Relaxed surfaces of SrN17Hf18C4 (C2/m)

Miller indices refer to the conventional cell with roughly a = 5.6 Å, b = 9.7 Å, c = 19.5 Å, beta = 95.5°. A slab's termination, or an adsorbate's site, needn't be the most stable one. Unless it was free, the lattice is the bulk crystal's, which may come from another functional.

A (001) slab with Sr beyond the crystal's formula (C4Hf18N17Sr2), relaxed in r2SCAN:
41
Lattice="5.5952 0 0 -2.7976 4.8458 0 0 0 34.8134" pbc="T T F"
Sr 5.59 0 7.948
N 1.811 0 9.728
N -0.892 1.558 9.729
N 1.906 3.288 9.729
Hf 3.703 0 10.72
Hf 0.962 1.649 10.694
Hf -1.836 3.197 10.694
N 2.805 1.618 12.115
N 0.007 3.227 12.115
N 0.013 0 12.151
Hf 1.841 0 13.473
Hf -0.906 1.631 13.476
Hf 1.892 3.215 13.476
N 3.739 0 14.771
C 0.946 1.617 14.764
C -1.852 3.229 14.764
Hf 0.042 0 16.073
Hf 2.797 1.637 16.051
Hf 0 3.208 16.051
N 1.881 0 17.407
N -0.917 1.629 17.407
N 1.881 3.217 17.407
Hf 3.72 0 18.74
Hf 0.965 1.637 18.762
Hf -1.833 3.208 18.762
N 0.023 0 20.042
C 2.816 1.617 20.05
C 0.019 3.229 20.05
Hf 1.921 0 21.34
Hf -0.927 1.631 21.338
Hf 1.87 3.215 21.338
N 3.749 0 22.663
N 0.957 1.618 22.699
N -1.84 3.227 22.699
Hf 0.059 0 24.094
Hf 2.8 1.649 24.12
Hf 0.002 3.197 24.12
N 1.951 0 25.086
N 4.654 1.558 25.084
N 1.856 3.288 25.084
Sr 3.768 0 26.866
